Relaxed structures from a DFT study of these cases:
- a 2-atom Cu cluster on bare wurtzite ZnO(10-10)
- a single Cu adatom on bare wurtzite ZnO(10-10)
- a 3-atom Cu cluster on bare wurtzite ZnO(10-10)
- a 4-atom Cu cluster on bare wurtzite ZnO(10-10)
- a 5-atom Cu cluster on bare wurtzite ZnO(10-10)
- a 6-atom Cu cluster on bare wurtzite ZnO(10-10)

They can include metastable forms and reference structures, such as a clean host or a free molecule. Learned potentials proposed many of the starting structures, and made any amorphous part.

A slab (Cu3O64Zn64), relaxed in r2SCAN+rVV10 with the first 64 atoms held:
131
Lattice="12.9027 0 0 0 10.3924 0 0 0 27.8" pbc="T T F"
O 1.607 1.972 2
O 4.833 1.972 2
O 8.059 1.972 2
O 11.284 1.972 2
O 1.607 7.168 2
O 4.833 7.168 2
O 8.059 7.168 2
O 11.284 7.168 2
Zn 1.607 0.163 2.344
Zn 4.833 0.163 2.344
Zn 8.059 0.163 2.344
Zn 11.284 0.163 2.344
Zn 1.607 5.359 2.344
Zn 4.833 5.359 2.344
Zn 8.059 5.359 2.344
Zn 11.284 5.359 2.344
Zn 3.22 2.578 2.815
Zn 6.446 2.578 2.815
Zn 9.671 2.578 2.815
Zn 12.897 2.578 2.815
Zn 3.22 7.774 2.815
Zn 6.446 7.774 2.815
Zn 9.671 7.774 2.815
Zn 12.897 7.774 2.815
O 3.22 4.541 2.964
O 6.446 4.541 2.964
O 9.671 4.541 2.964
O 12.897 4.541 2.964
O 3.22 9.737 2.964
O 6.446 9.737 2.964
O 9.671 9.737 2.964
O 12.897 9.737 2.964
O 3.22 1.941 4.765
O 6.446 1.941 4.765
O 9.671 1.941 4.765
O 12.897 1.941 4.765
O 3.22 7.137 4.765
O 6.446 7.137 4.765
O 9.671 7.137 4.765
O 12.897 7.137 4.765
Zn 3.22 5.179 4.878
Zn 6.446 5.179 4.878
Zn 9.671 5.179 4.878
Zn 12.897 5.179 4.878
Zn 3.22 10.376 4.878
Zn 6.446 10.376 4.878
Zn 9.671 10.376 4.878
Zn 12.897 10.376 4.878
Zn 1.607 2.556 5.675
Zn 4.833 2.556 5.675
Zn 8.059 2.556 5.675
Zn 11.284 2.556 5.675
Zn 1.607 7.752 5.675
Zn 4.833 7.752 5.675
Zn 8.059 7.752 5.675
Zn 11.284 7.752 5.675
O 1.607 4.53 5.758
O 4.833 4.53 5.758
O 8.059 4.53 5.758
O 11.284 4.53 5.758
O 1.607 9.726 5.758
O 4.833 9.726 5.758
O 8.059 9.726 5.758
O 11.284 9.726 5.758
O 1.629 1.924 7.547
O 8.037 1.924 7.547
O 4.833 1.928 7.569
O 11.284 1.946 7.562
Zn 4.833 5.144 7.645
Zn 1.618 5.163 7.637
Zn 8.049 5.163 7.637
Zn 11.284 5.177 7.62
O 1.602 7.136 7.577
O 4.833 7.124 7.569
O 8.065 7.136 7.577
O 11.284 7.143 7.57
Zn 1.612 10.343 7.633
Zn 4.833 10.345 7.645
Zn 8.055 10.342 7.633
Zn 11.284 10.362 7.621
Zn 0.022 2.634 8.354
Zn 9.643 2.634 8.354
Zn 3.224 7.781 8.446
Zn 6.442 7.781 8.446
Zn 3.226 2.571 8.456
Zn 6.44 2.571 8.455
Zn 9.676 7.76 8.464
Zn 12.893 7.76 8.464
O 3.213 4.535 8.575
O 6.453 4.535 8.575
O 9.684 4.585 8.589
O 12.884 4.585 8.589
O 3.215 9.741 8.58
O 6.452 9.741 8.58
O 9.686 9.725 8.565
O 12.883 9.725 8.565
O 0.073 1.961 10.236
O 9.592 1.961 10.236
Zn 0.085 0.014 10.422
Zn 9.582 0.014 10.423
O 3.211 1.948 10.385
O 6.453 1.947 10.384
O 3.216 7.139 10.369
O 6.45 7.139 10.369
O 9.726 7.187 10.43
O 12.841 7.188 10.429
Zn 3.218 5.175 10.514
Zn 6.447 5.176 10.514
Zn 9.684 5.209 10.511
Zn 12.885 5.21 10.509
Zn 3.218 10.374 10.526
Zn 6.449 10.374 10.527
Zn 11.284 2.596 10.806
Zn 1.617 2.811 10.989
Zn 4.832 2.757 10.993
Zn 8.047 2.81 10.988
Zn 1.616 7.943 11.004
Zn 8.05 7.944 11.005
Zn 4.833 7.958 10.982
Zn 11.284 8.098 11.05
O 4.833 4.571 11.339
O 4.833 9.766 11.345
O 11.285 4.476 11.412
O 1.581 4.615 11.366
O 8.085 4.615 11.366
O 1.595 9.758 11.367
O 8.071 9.758 11.368
O 11.285 9.963 11.42
Cu 11.287 0.934 12.736
Cu 11.296 3.429 13.002
Cu 11.299 2.006 14.757

A slab (Cu3O64Zn64), relaxed in r2SCAN+rVV10 with the first 64 atoms held:
131
Lattice="12.9027 0 0 0 10.3924 0 0 0 27.8" pbc="T T F"
O 1.607 1.972 2
O 4.833 1.972 2
O 8.059 1.972 2
O 11.284 1.972 2
O 1.607 7.168 2
O 4.833 7.168 2
O 8.059 7.168 2
O 11.284 7.168 2
Zn 1.607 0.163 2.344
Zn 4.833 0.163 2.344
Zn 8.059 0.163 2.344
Zn 11.284 0.163 2.344
Zn 1.607 5.359 2.344
Zn 4.833 5.359 2.344
Zn 8.059 5.359 2.344
Zn 11.284 5.359 2.344
Zn 3.22 2.578 2.815
Zn 6.446 2.578 2.815
Zn 9.671 2.578 2.815
Zn 12.897 2.578 2.815
Zn 3.22 7.774 2.815
Zn 6.446 7.774 2.815
Zn 9.671 7.774 2.815
Zn 12.897 7.774 2.815
O 3.22 4.541 2.964
O 6.446 4.541 2.964
O 9.671 4.541 2.964
O 12.897 4.541 2.964
O 3.22 9.737 2.964
O 6.446 9.737 2.964
O 9.671 9.737 2.964
O 12.897 9.737 2.964
O 3.22 1.941 4.765
O 6.446 1.941 4.765
O 9.671 1.941 4.765
O 12.897 1.941 4.765
O 3.22 7.137 4.765
O 6.446 7.137 4.765
O 9.671 7.137 4.765
O 12.897 7.137 4.765
Zn 3.22 5.179 4.878
Zn 6.446 5.179 4.878
Zn 9.671 5.179 4.878
Zn 12.897 5.179 4.878
Zn 3.22 10.376 4.878
Zn 6.446 10.376 4.878
Zn 9.671 10.376 4.878
Zn 12.897 10.376 4.878
Zn 1.607 2.556 5.675
Zn 4.833 2.556 5.675
Zn 8.059 2.556 5.675
Zn 11.284 2.556 5.675
Zn 1.607 7.752 5.675
Zn 4.833 7.752 5.675
Zn 8.059 7.752 5.675
Zn 11.284 7.752 5.675
O 1.607 4.53 5.758
O 4.833 4.53 5.758
O 8.059 4.53 5.758
O 11.284 4.53 5.758
O 1.607 9.726 5.758
O 4.833 9.726 5.758
O 8.059 9.726 5.758
O 11.284 9.726 5.758
O 4.81 1.923 7.548
O 11.305 1.924 7.546
O 1.601 1.929 7.571
O 8.054 1.946 7.562
Zn 1.607 5.144 7.646
Zn 4.826 5.162 7.639
Zn 8.055 5.177 7.619
Zn 11.299 5.165 7.634
O 1.608 7.123 7.569
O 4.841 7.136 7.578
O 8.057 7.143 7.569
O 11.281 7.137 7.576
Zn 1.607 10.346 7.644
Zn 4.83 10.341 7.635
Zn 11.291 10.344 7.63
Zn 8.055 10.363 7.621
Zn 9.698 2.636 8.349
Zn 6.414 2.631 8.359
Zn 0 7.781 8.447
Zn 3.218 7.781 8.445
Zn 3.211 2.57 8.455
Zn 12.897 2.572 8.462
Zn 6.451 7.762 8.467
Zn 9.668 7.76 8.459
O 3.228 4.534 8.574
O 12.89 4.536 8.578
O 6.46 4.582 8.595
O 9.662 4.587 8.581
O 3.225 9.741 8.579
O 6.46 9.727 8.57
O 9.658 9.724 8.556
O 12.891 9.741 8.581
O 6.355 1.959 10.246
O 9.741 1.962 10.226
Zn 6.358 0.012 10.435
Zn 9.764 0.014 10.406
O 3.219 1.946 10.384
O 12.873 1.952 10.393
O 3.224 7.139 10.368
O 12.894 7.136 10.37
O 6.506 7.185 10.432
O 9.621 7.191 10.424
Zn 3.219 5.176 10.512
Zn 6.462 5.207 10.52
Zn 9.668 5.213 10.493
Zn 12.892 5.171 10.518
Zn 3.222 10.372 10.526
Zn 12.894 10.378 10.526
Zn 8.043 2.598 10.802
Zn 1.598 2.756 10.994
Zn 4.809 2.814 10.988
Zn 11.273 2.801 11.015
Zn 4.827 7.938 11.006
Zn 11.296 7.948 11.001
Zn 1.608 7.958 10.982
Zn 8.063 8.098 11.048
O 1.606 4.57 11.34
O 1.605 9.766 11.346
O 8.074 4.478 11.405
O 4.856 4.618 11.364
O 11.255 4.613 11.374
O 4.842 9.752 11.367
O 11.269 9.763 11.365
O 8.065 9.963 11.418
Cu 8.241 0.939 12.72
Cu 8.297 3.436 12.981
Cu 8.675 2.015 14.695

A slab (Cu3O64Zn64, net moment 1 μB), relaxed in PBEsol with the first 64 atoms held:
131
Lattice="12.9027 0 0 0 10.3924 0 0 0 27.8" pbc="T T F"
O 1.607 1.972 2
O 4.833 1.972 2
O 8.059 1.972 2
O 11.284 1.972 2
O 1.607 7.168 2
O 4.833 7.168 2
O 8.059 7.168 2
O 11.284 7.168 2
Zn 1.607 0.163 2.344
Zn 4.833 0.163 2.344
Zn 8.059 0.163 2.344
Zn 11.284 0.163 2.344
Zn 1.607 5.359 2.344
Zn 4.833 5.359 2.344
Zn 8.059 5.359 2.344
Zn 11.284 5.359 2.344
Zn 3.22 2.578 2.815
Zn 6.446 2.578 2.815
Zn 9.671 2.578 2.815
Zn 12.897 2.578 2.815
Zn 3.22 7.774 2.815
Zn 6.446 7.774 2.815
Zn 9.671 7.774 2.815
Zn 12.897 7.774 2.815
O 3.22 4.541 2.964
O 6.446 4.541 2.964
O 9.671 4.541 2.964
O 12.897 4.541 2.964
O 3.22 9.737 2.964
O 6.446 9.737 2.964
O 9.671 9.737 2.964
O 12.897 9.737 2.964
O 3.22 1.941 4.765
O 6.446 1.941 4.765
O 9.671 1.941 4.765
O 12.897 1.941 4.765
O 3.22 7.137 4.765
O 6.446 7.137 4.765
O 9.671 7.137 4.765
O 12.897 7.137 4.765
Zn 3.22 5.179 4.878
Zn 6.446 5.179 4.878
Zn 9.671 5.179 4.878
Zn 12.897 5.179 4.878
Zn 3.22 10.376 4.878
Zn 6.446 10.376 4.878
Zn 9.671 10.376 4.878
Zn 12.897 10.376 4.878
Zn 1.607 2.556 5.675
Zn 4.833 2.556 5.675
Zn 8.059 2.556 5.675
Zn 11.284 2.556 5.675
Zn 1.607 7.752 5.675
Zn 4.833 7.752 5.675
Zn 8.059 7.752 5.675
Zn 11.284 7.752 5.675
O 1.607 4.53 5.758
O 4.833 4.53 5.758
O 8.059 4.53 5.758
O 11.284 4.53 5.758
O 1.607 9.726 5.758
O 4.833 9.726 5.758
O 8.059 9.726 5.758
O 11.284 9.726 5.758
O 1.606 1.936 7.553
O 4.833 1.936 7.553
O 8.041 1.938 7.581
O 11.302 1.938 7.581
Zn 8.063 5.144 7.647
Zn 11.279 5.144 7.647
Zn 1.586 5.161 7.632
Zn 4.854 5.161 7.632
O 1.596 7.141 7.569
O 4.844 7.141 7.569
O 8.061 7.128 7.567
O 11.281 7.128 7.567
Zn 1.601 10.366 7.626
Zn 4.839 10.366 7.626
Zn 8.059 10.358 7.644
Zn 11.283 10.358 7.644
Zn 3.22 2.638 8.426
Zn 3.22 7.737 8.444
Zn 0.024 2.587 8.493
Zn 6.416 2.587 8.493
Zn 9.671 2.568 8.457
O 3.22 4.595 8.53
Zn 6.457 7.77 8.456
Zn 9.671 7.781 8.45
Zn 12.885 7.77 8.457
O 3.22 9.705 8.549
O 6.448 4.55 8.571
O 9.671 4.531 8.57
O 12.895 4.55 8.571
O 0.006 9.736 8.584
O 6.434 9.736 8.584
O 9.671 9.743 8.582
O 3.22 1.981 10.252
Zn 3.22 0.045 10.36
O 9.671 1.936 10.39
O 0.035 1.964 10.405
O 6.404 1.964 10.405
O 3.22 7.132 10.391
O 6.451 7.121 10.384
O 9.671 7.127 10.369
O 12.892 7.121 10.384
Zn 6.502 0.016 10.478
Zn 12.841 0.017 10.478
Zn 0.012 5.125 10.526
Zn 3.22 5.108 10.479
Zn 6.428 5.125 10.526
Zn 9.671 5.158 10.519
Zn 9.671 10.368 10.542
Zn 8.045 2.769 10.981
Zn 11.297 2.769 10.981
Zn 1.596 7.894 10.993
Zn 4.844 7.894 10.993
Zn 8.067 7.952 10.981
Zn 11.275 7.952 10.981
Zn 1.657 2.67 11.321
Zn 4.782 2.669 11.32
O 1.624 4.553 11.354
O 4.816 4.552 11.354
O 8.057 4.577 11.355
O 11.285 4.577 11.355
O 1.602 9.741 11.373
O 4.838 9.741 11.373
O 8.05 9.755 11.373
O 11.292 9.756 11.374
Cu 2.014 0.643 12.684
Cu 4.425 0.642 12.684
Cu 3.22 2.515 13.328

A slab (Cu3O64Zn64, net moment 1 μB), relaxed in rev-vdW-DF2 with the first 64 atoms held:
131
Lattice="12.9027 0 0 0 10.3924 0 0 0 27.8" pbc="T T F"
O 1.607 1.972 2
O 4.833 1.972 2
O 8.059 1.972 2
O 11.284 1.972 2
O 1.607 7.168 2
O 4.833 7.168 2
O 8.059 7.168 2
O 11.284 7.168 2
Zn 1.607 0.163 2.344
Zn 4.833 0.163 2.344
Zn 8.059 0.163 2.344
Zn 11.284 0.163 2.344
Zn 1.607 5.359 2.344
Zn 4.833 5.359 2.344
Zn 8.059 5.359 2.344
Zn 11.284 5.359 2.344
Zn 3.22 2.578 2.815
Zn 6.446 2.578 2.815
Zn 9.671 2.578 2.815
Zn 12.897 2.578 2.815
Zn 3.22 7.774 2.815
Zn 6.446 7.774 2.815
Zn 9.671 7.774 2.815
Zn 12.897 7.774 2.815
O 3.22 4.541 2.964
O 6.446 4.541 2.964
O 9.671 4.541 2.964
O 12.897 4.541 2.964
O 3.22 9.737 2.964
O 6.446 9.737 2.964
O 9.671 9.737 2.964
O 12.897 9.737 2.964
O 3.22 1.941 4.765
O 6.446 1.941 4.765
O 9.671 1.941 4.765
O 12.897 1.941 4.765
O 3.22 7.137 4.765
O 6.446 7.137 4.765
O 9.671 7.137 4.765
O 12.897 7.137 4.765
Zn 3.22 5.179 4.878
Zn 6.446 5.179 4.878
Zn 9.671 5.179 4.878
Zn 12.897 5.179 4.878
Zn 3.22 10.376 4.878
Zn 6.446 10.376 4.878
Zn 9.671 10.376 4.878
Zn 12.897 10.376 4.878
Zn 1.607 2.556 5.675
Zn 4.833 2.556 5.675
Zn 8.059 2.556 5.675
Zn 11.284 2.556 5.675
Zn 1.607 7.752 5.675
Zn 4.833 7.752 5.675
Zn 8.059 7.752 5.675
Zn 11.284 7.752 5.675
O 1.607 4.53 5.758
O 4.833 4.53 5.758
O 8.059 4.53 5.758
O 11.284 4.53 5.758
O 1.607 9.726 5.758
O 4.833 9.726 5.758
O 8.059 9.726 5.758
O 11.284 9.726 5.758
O 1.611 1.938 7.578
O 4.829 1.938 7.578
O 8.04 1.941 7.603
O 11.302 1.941 7.603
O 1.597 7.138 7.586
O 4.843 7.138 7.587
O 8.062 7.129 7.587
O 11.28 7.129 7.587
Zn 1.589 5.146 7.657
Zn 4.851 5.146 7.657
Zn 8.064 5.135 7.671
Zn 11.279 5.135 7.671
Zn 1.602 10.357 7.651
Zn 4.838 10.357 7.651
Zn 8.06 10.351 7.67
Zn 11.282 10.351 7.67
Zn 3.22 2.607 8.52
Zn 9.671 2.556 8.518
Zn 3.22 7.724 8.499
Zn 6.456 7.756 8.51
Zn 9.671 7.768 8.509
Zn 12.887 7.755 8.51
Zn 0.028 2.569 8.557
Zn 6.412 2.568 8.557
O 6.45 4.545 8.621
O 9.671 4.532 8.627
O 12.893 4.545 8.621
O 3.22 4.581 8.583
O 0.005 9.734 8.635
O 3.22 9.705 8.602
O 6.435 9.735 8.636
O 9.671 9.743 8.641
Zn 3.22 0.031 10.438
O 3.22 1.976 10.372
O 6.457 7.115 10.448
O 9.671 7.125 10.443
O 12.887 7.115 10.448
O 9.672 1.934 10.466
O 0.043 1.958 10.483
O 6.397 1.958 10.483
Zn 3.22 5.078 10.548
O 3.22 7.117 10.451
Zn 0.007 5.107 10.593
Zn 6.434 5.107 10.592
Zn 9.672 5.142 10.596
Zn 6.491 10.391 10.552
Zn 9.671 10.355 10.622
Zn 12.851 10.391 10.551
Zn 8.039 2.738 11.131
Zn 11.305 2.738 11.131
Zn 1.598 7.847 11.132
Zn 4.842 7.845 11.133
Zn 8.066 7.926 11.127
Zn 11.277 7.926 11.127
Zn 1.652 2.656 11.489
Zn 4.789 2.657 11.491
O 1.619 4.555 11.456
O 4.821 4.556 11.455
O 8.059 4.567 11.469
O 11.284 4.567 11.469
O 1.612 9.716 11.47
O 4.829 9.715 11.471
O 8.045 9.751 11.484
O 11.298 9.751 11.484
Cu 4.469 0.604 12.848
Cu 1.968 0.604 12.85
Cu 3.22 2.462 13.54

A slab (Cu3O64Zn64), relaxed in PBEsol with the first 64 atoms held:
131
Lattice="12.9027 0 0 0 10.3924 0 0 0 27.8" pbc="T T F"
O 1.607 1.972 2
O 4.833 1.972 2
O 8.059 1.972 2
O 11.284 1.972 2
O 1.607 7.168 2
O 4.833 7.168 2
O 8.059 7.168 2
O 11.284 7.168 2
Zn 1.607 0.163 2.344
Zn 4.833 0.163 2.344
Zn 8.059 0.163 2.344
Zn 11.284 0.163 2.344
Zn 1.607 5.359 2.344
Zn 4.833 5.359 2.344
Zn 8.059 5.359 2.344
Zn 11.284 5.359 2.344
Zn 3.22 2.578 2.815
Zn 6.446 2.578 2.815
Zn 9.671 2.578 2.815
Zn 12.897 2.578 2.815
Zn 3.22 7.774 2.815
Zn 6.446 7.774 2.815
Zn 9.671 7.774 2.815
Zn 12.897 7.774 2.815
O 3.22 4.541 2.964
O 6.446 4.541 2.964
O 9.671 4.541 2.964
O 12.897 4.541 2.964
O 3.22 9.737 2.964
O 6.446 9.737 2.964
O 9.671 9.737 2.964
O 12.897 9.737 2.964
O 3.22 1.941 4.765
O 6.446 1.941 4.765
O 9.671 1.941 4.765
O 12.897 1.941 4.765
O 3.22 7.137 4.765
O 6.446 7.137 4.765
O 9.671 7.137 4.765
O 12.897 7.137 4.765
Zn 3.22 5.179 4.878
Zn 6.446 5.179 4.878
Zn 9.671 5.179 4.878
Zn 12.897 5.179 4.878
Zn 3.22 10.376 4.878
Zn 6.446 10.376 4.878
Zn 9.671 10.376 4.878
Zn 12.897 10.376 4.878
Zn 1.607 2.556 5.675
Zn 4.833 2.556 5.675
Zn 8.059 2.556 5.675
Zn 11.284 2.556 5.675
Zn 1.607 7.752 5.675
Zn 4.833 7.752 5.675
Zn 8.059 7.752 5.675
Zn 11.284 7.752 5.675
O 1.607 4.53 5.758
O 4.833 4.53 5.758
O 8.059 4.53 5.758
O 11.284 4.53 5.758
O 1.607 9.726 5.758
O 4.833 9.726 5.758
O 8.059 9.726 5.758
O 11.284 9.726 5.758
O 1.629 1.923 7.551
O 4.833 1.926 7.572
O 8.036 1.923 7.551
O 11.284 1.942 7.565
Zn 4.833 5.143 7.649
Zn 1.616 5.159 7.643
Zn 8.049 5.159 7.643
Zn 11.284 5.172 7.626
O 1.603 7.133 7.581
O 4.833 7.122 7.572
O 8.062 7.133 7.582
O 11.284 7.14 7.574
Zn 1.617 10.34 7.637
Zn 4.833 10.342 7.649
Zn 8.049 10.34 7.637
Zn 11.284 10.358 7.626
Zn 0.021 2.63 8.363
Zn 9.644 2.63 8.363
Zn 3.227 2.572 8.462
Zn 6.438 2.572 8.462
Zn 3.225 7.777 8.457
Zn 6.44 7.777 8.457
Zn 9.674 7.756 8.472
Zn 12.894 7.755 8.471
O 3.214 4.536 8.589
O 6.452 4.536 8.589
O 9.685 4.582 8.604
O 12.883 4.582 8.604
O 3.216 9.738 8.593
O 6.449 9.738 8.593
O 9.682 9.722 8.57
O 12.886 9.722 8.569
O 0.077 1.953 10.249
O 9.587 1.953 10.249
Zn 0.095 0.005 10.431
Zn 9.571 0.005 10.432
O 3.215 1.94 10.394
O 6.45 1.94 10.394
O 3.221 7.133 10.385
O 6.444 7.133 10.385
O 9.725 7.173 10.444
O 12.843 7.173 10.444
Zn 3.221 5.171 10.535
Zn 6.444 5.171 10.535
Zn 9.682 5.194 10.533
Zn 12.886 5.194 10.532
Zn 3.221 10.368 10.545
Zn 6.444 10.368 10.544
Zn 11.284 2.582 10.814
Zn 1.623 2.818 10.981
Zn 4.832 2.769 10.987
Zn 8.041 2.819 10.98
Zn 1.616 7.949 10.996
Zn 8.049 7.948 10.996
Zn 4.833 7.974 10.986
Zn 11.284 8.095 11.044
O 11.284 4.46 11.447
O 1.585 4.614 11.396
O 4.833 4.573 11.375
O 8.081 4.615 11.396
O 1.599 9.756 11.392
O 4.833 9.773 11.386
O 8.066 9.756 11.392
O 11.284 9.959 11.422
Cu 11.288 0.914 12.74
Cu 11.289 3.404 13.017
Cu 11.29 1.976 14.766

A slab (Cu3O64Zn64), relaxed in rev-vdW-DF2 with the first 64 atoms held:
131
Lattice="12.9027 0 0 0 10.3924 0 0 0 27.8" pbc="T T F"
O 1.607 1.972 2
O 4.833 1.972 2
O 8.059 1.972 2
O 11.284 1.972 2
O 1.607 7.168 2
O 4.833 7.168 2
O 8.059 7.168 2
O 11.284 7.168 2
Zn 1.607 0.163 2.344
Zn 4.833 0.163 2.344
Zn 8.059 0.163 2.344
Zn 11.284 0.163 2.344
Zn 1.607 5.359 2.344
Zn 4.833 5.359 2.344
Zn 8.059 5.359 2.344
Zn 11.284 5.359 2.344
Zn 3.22 2.578 2.815
Zn 6.446 2.578 2.815
Zn 9.671 2.578 2.815
Zn 12.897 2.578 2.815
Zn 3.22 7.774 2.815
Zn 6.446 7.774 2.815
Zn 9.671 7.774 2.815
Zn 12.897 7.774 2.815
O 3.22 4.541 2.964
O 6.446 4.541 2.964
O 9.671 4.541 2.964
O 12.897 4.541 2.964
O 3.22 9.737 2.964
O 6.446 9.737 2.964
O 9.671 9.737 2.964
O 12.897 9.737 2.964
O 3.22 1.941 4.765
O 6.446 1.941 4.765
O 9.671 1.941 4.765
O 12.897 1.941 4.765
O 3.22 7.137 4.765
O 6.446 7.137 4.765
O 9.671 7.137 4.765
O 12.897 7.137 4.765
Zn 3.22 5.179 4.878
Zn 6.446 5.179 4.878
Zn 9.671 5.179 4.878
Zn 12.897 5.179 4.878
Zn 3.22 10.376 4.878
Zn 6.446 10.376 4.878
Zn 9.671 10.376 4.878
Zn 12.897 10.376 4.878
Zn 1.607 2.556 5.675
Zn 4.833 2.556 5.675
Zn 8.059 2.556 5.675
Zn 11.284 2.556 5.675
Zn 1.607 7.752 5.675
Zn 4.833 7.752 5.675
Zn 8.059 7.752 5.675
Zn 11.284 7.752 5.675
O 1.607 4.53 5.758
O 4.833 4.53 5.758
O 8.059 4.53 5.758
O 11.284 4.53 5.758
O 1.607 9.726 5.758
O 4.833 9.726 5.758
O 8.059 9.726 5.758
O 11.284 9.726 5.758
O 1.629 1.925 7.573
O 4.833 1.928 7.593
O 8.037 1.925 7.573
O 11.284 1.943 7.583
O 1.604 7.135 7.602
O 4.833 7.125 7.595
O 8.062 7.135 7.602
O 11.284 7.139 7.595
Zn 1.618 5.15 7.668
Zn 4.833 5.134 7.675
Zn 8.048 5.15 7.669
Zn 11.284 5.16 7.652
Zn 1.618 10.331 7.661
Zn 4.833 10.332 7.675
Zn 8.048 10.331 7.661
Zn 11.284 10.348 7.65
Zn 0.02 2.612 8.427
Zn 9.645 2.613 8.428
Zn 3.227 2.557 8.523
Zn 6.439 2.557 8.523
Zn 9.675 7.739 8.532
Zn 12.893 7.739 8.531
Zn 3.224 7.763 8.518
Zn 6.441 7.763 8.518
O 3.215 4.534 8.646
O 6.451 4.534 8.646
O 9.682 9.719 8.622
O 12.887 9.719 8.622
O 9.683 4.579 8.66
O 12.885 4.579 8.659
O 3.216 9.738 8.652
O 6.449 9.738 8.652
O 0.074 1.943 10.327
O 9.591 1.943 10.328
O 3.216 1.932 10.47
O 6.449 1.932 10.47
O 3.216 7.127 10.461
O 6.449 7.127 10.461
O 9.724 7.167 10.519
O 12.844 7.167 10.518
Zn 0.089 10.374 10.501
Zn 9.576 10.374 10.501
Zn 3.219 5.153 10.611
Zn 6.447 5.152 10.611
Zn 9.681 5.177 10.608
Zn 12.888 5.177 10.607
Zn 3.221 10.349 10.625
Zn 6.445 10.349 10.624
Zn 11.283 2.555 10.959
Zn 4.832 2.738 11.143
Zn 1.62 2.781 11.131
Zn 8.045 2.781 11.132
Zn 4.833 7.935 11.139
Zn 1.616 7.921 11.156
Zn 8.049 7.92 11.156
Zn 11.284 8.058 11.205
O 1.583 4.599 11.51
O 4.833 4.564 11.487
O 8.082 4.599 11.51
O 1.592 9.752 11.507
O 4.833 9.757 11.5
O 8.073 9.752 11.507
O 11.284 9.949 11.537
O 11.285 4.453 11.556
Cu 11.285 0.879 12.915
Cu 11.289 3.427 13.175
Cu 11.295 1.987 14.952

A slab (Cu4O64Zn64), relaxed in r2SCAN+rVV10 with the first 64 atoms held:
132
Lattice="12.9027 0 0 0 10.3924 0 0 0 27.8" pbc="T T F"
O 1.607 1.972 2
O 4.833 1.972 2
O 8.059 1.972 2
O 11.284 1.972 2
O 1.607 7.168 2
O 4.833 7.168 2
O 8.059 7.168 2
O 11.284 7.168 2
Zn 1.607 0.163 2.344
Zn 4.833 0.163 2.344
Zn 8.059 0.163 2.344
Zn 11.284 0.163 2.344
Zn 1.607 5.359 2.344
Zn 4.833 5.359 2.344
Zn 8.059 5.359 2.344
Zn 11.284 5.359 2.344
Zn 3.22 2.578 2.815
Zn 6.446 2.578 2.815
Zn 9.671 2.578 2.815
Zn 12.897 2.578 2.815
Zn 3.22 7.774 2.815
Zn 6.446 7.774 2.815
Zn 9.671 7.774 2.815
Zn 12.897 7.774 2.815
O 3.22 4.541 2.964
O 6.446 4.541 2.964
O 9.671 4.541 2.964
O 12.897 4.541 2.964
O 3.22 9.737 2.964
O 6.446 9.737 2.964
O 9.671 9.737 2.964
O 12.897 9.737 2.964
O 3.22 1.941 4.765
O 6.446 1.941 4.765
O 9.671 1.941 4.765
O 12.897 1.941 4.765
O 3.22 7.137 4.765
O 6.446 7.137 4.765
O 9.671 7.137 4.765
O 12.897 7.137 4.765
Zn 3.22 5.179 4.878
Zn 6.446 5.179 4.878
Zn 9.671 5.179 4.878
Zn 12.897 5.179 4.878
Zn 3.22 10.376 4.878
Zn 6.446 10.376 4.878
Zn 9.671 10.376 4.878
Zn 12.897 10.376 4.878
Zn 1.607 2.556 5.675
Zn 4.833 2.556 5.675
Zn 8.059 2.556 5.675
Zn 11.284 2.556 5.675
Zn 1.607 7.752 5.675
Zn 4.833 7.752 5.675
Zn 8.059 7.752 5.675
Zn 11.284 7.752 5.675
O 1.607 4.53 5.758
O 4.833 4.53 5.758
O 8.059 4.53 5.758
O 11.284 4.53 5.758
O 1.607 9.726 5.758
O 4.833 9.726 5.758
O 8.059 9.726 5.758
O 11.284 9.726 5.758
O 1.591 1.91 7.526
O 4.813 1.937 7.542
O 8.073 1.926 7.548
O 11.302 1.933 7.572
Zn 11.278 5.135 7.645
Zn 1.607 5.151 7.643
Zn 4.841 5.166 7.625
Zn 8.069 5.154 7.641
O 1.613 7.13 7.566
O 4.84 7.138 7.557
O 8.055 7.132 7.566
O 11.275 7.118 7.556
Zn 1.612 10.344 7.638
Zn 8.055 10.349 7.645
Zn 4.819 10.366 7.633
Zn 11.288 10.358 7.645
Zn 3.175 2.623 8.409
Zn 6.441 2.607 8.377
Zn 9.674 7.777 8.443
Zn 12.888 7.752 8.437
Zn 0.032 2.562 8.505
Zn 9.683 2.557 8.465
O 12.898 4.526 8.524
Zn 3.229 7.73 8.462
Zn 6.445 7.761 8.454
O 9.664 4.521 8.556
O 3.241 4.581 8.552
O 6.444 4.566 8.559
O 0.004 9.713 8.561
O 3.226 9.694 8.576
O 6.423 9.722 8.56
O 9.67 9.736 8.565
O 6.469 1.937 10.229
O 3.128 1.952 10.216
O 9.661 7.107 10.35
O 12.87 7.058 10.334
Zn 3.163 0.026 10.426
O 0.033 1.941 10.381
O 9.653 1.929 10.388
O 3.289 7.097 10.398
O 6.407 7.152 10.391
Zn 6.486 0.001 10.454
Zn 0.009 5.061 10.485
Zn 3.253 5.072 10.522
Zn 9.668 5.134 10.507
Zn 6.428 5.161 10.497
Zn 9.668 10.359 10.524
Zn 12.869 10.386 10.468
Zn 4.774 2.562 10.967
Zn 11.308 2.707 11.001
Zn 8.022 2.753 10.994
Zn 1.6 7.751 10.965
Zn 8.064 7.923 10.976
Zn 11.285 7.912 10.963
Zn 4.832 8.009 11.034
O 1.627 4.509 11.275
O 11.276 4.53 11.312
O 8.038 4.568 11.333
O 1.591 9.592 11.315
O 8.039 9.734 11.327
O 11.291 9.721 11.314
O 4.876 4.486 11.416
O 4.818 9.851 11.431
Zn 1.617 2.62 11.536
Cu 1.69 0.526 12.694
Cu 4.769 0.902 12.767
Cu 5.012 3.293 13.14
Cu 2.986 2.188 13.54
